Relaxed structures: P63/mmc Ti2AlC(0001) on Pmn21 Cu2HgSiS4(010)

12 cells of Ti2AlC(0001) on 2 of Cu2HgSiS4(010), with [11-20] along [001]; the film is strained by +2.4% and −4.4% in the plane and +0.8% along its normal. The learned potential PET-MAD placed the film on the substrate, for up to three pairs of terminations. DFT then relaxed up to 6 Å on each side of the interface, with the rest of the substrate held and the rest of the film rigid, and the same atoms of each slab alone.

The strained slab of P63/mmc Ti2AlC(0001) alone (24 Al, 24 C and 48 Ti atoms), relaxed in r2SCAN+rVV10:
96
Lattice="6.249 0 0 0 15.1601 0 0 0 25.6" pbc="T T F"
Ti 1.404 2.148 7.091
Ti 4.528 2.148 7.091
Ti 2.966 4.675 7.091
Ti 6.091 4.675 7.091
Ti 1.404 7.202 7.091
Ti 4.528 7.202 7.091
Ti 2.966 9.728 7.091
Ti 6.091 9.728 7.091
Ti 1.404 12.255 7.091
Ti 4.528 12.255 7.091
Ti 2.966 14.782 7.091
Ti 6.091 14.782 7.091
C 2.966 1.319 8.227
C 6.09 1.319 8.227
C 1.404 3.845 8.227
C 4.528 3.845 8.227
C 2.966 6.372 8.227
C 6.09 6.372 8.227
C 1.404 8.899 8.227
C 4.528 8.899 8.227
C 2.966 11.425 8.227
C 6.09 11.425 8.227
C 1.404 13.952 8.227
C 4.528 13.952 8.227
Ti 1.404 0.486 9.404
Ti 4.528 0.486 9.404
Ti 2.966 3.013 9.404
Ti 6.091 3.013 9.404
Ti 1.404 5.539 9.404
Ti 4.528 5.539 9.404
Ti 2.966 8.066 9.404
Ti 6.091 8.066 9.404
Ti 1.404 10.593 9.404
Ti 4.528 10.593 9.404
Ti 2.966 13.119 9.404
Ti 6.091 13.119 9.404
Al 1.404 2.233 11.681
Al 4.528 2.233 11.681
Al 2.966 4.76 11.681
Al 6.09 4.76 11.681
Al 1.404 7.286 11.681
Al 4.528 7.286 11.681
Al 2.966 9.813 11.681
Al 6.09 9.813 11.681
Al 1.404 12.34 11.681
Al 4.528 12.34 11.681
Al 2.966 14.867 11.681
Al 6.09 14.867 11.681
Ti 1.404 0.527 13.942
Ti 4.529 0.527 13.942
Ti 2.966 3.053 13.942
Ti 6.091 3.053 13.942
Ti 1.404 5.58 13.942
Ti 4.529 5.58 13.942
Ti 2.966 8.107 13.942
Ti 6.091 8.107 13.942
Ti 1.404 10.633 13.942
Ti 4.529 10.633 13.942
Ti 2.966 13.16 13.942
Ti 6.091 13.16 13.942
C 2.967 1.356 15.098
C 6.092 1.356 15.098
C 1.405 3.883 15.098
C 4.53 3.883 15.098
C 2.967 6.41 15.098
C 6.092 6.41 15.098
C 1.405 8.936 15.098
C 4.53 8.936 15.098
C 2.967 11.463 15.098
C 6.092 11.463 15.098
C 1.405 13.99 15.098
C 4.53 13.99 15.098
Ti 1.404 2.187 16.265
Ti 4.529 2.187 16.265
Ti 2.967 4.714 16.265
Ti 6.091 4.714 16.265
Ti 1.404 7.241 16.265
Ti 4.529 7.241 16.265
Ti 2.967 9.767 16.265
Ti 6.091 9.767 16.265
Ti 1.404 12.294 16.265
Ti 4.529 12.294 16.265
Ti 2.967 14.821 16.265
Ti 6.091 14.821 16.265
Al 1.409 0.466 18.51
Al 4.534 0.466 18.51
Al 2.971 2.992 18.51
Al 6.096 2.992 18.51
Al 1.409 5.519 18.51
Al 4.534 5.519 18.51
Al 2.971 8.046 18.51
Al 6.096 8.046 18.51
Al 1.409 10.572 18.51
Al 4.534 10.572 18.51
Al 2.971 13.099 18.51
Al 6.096 13.099 18.51
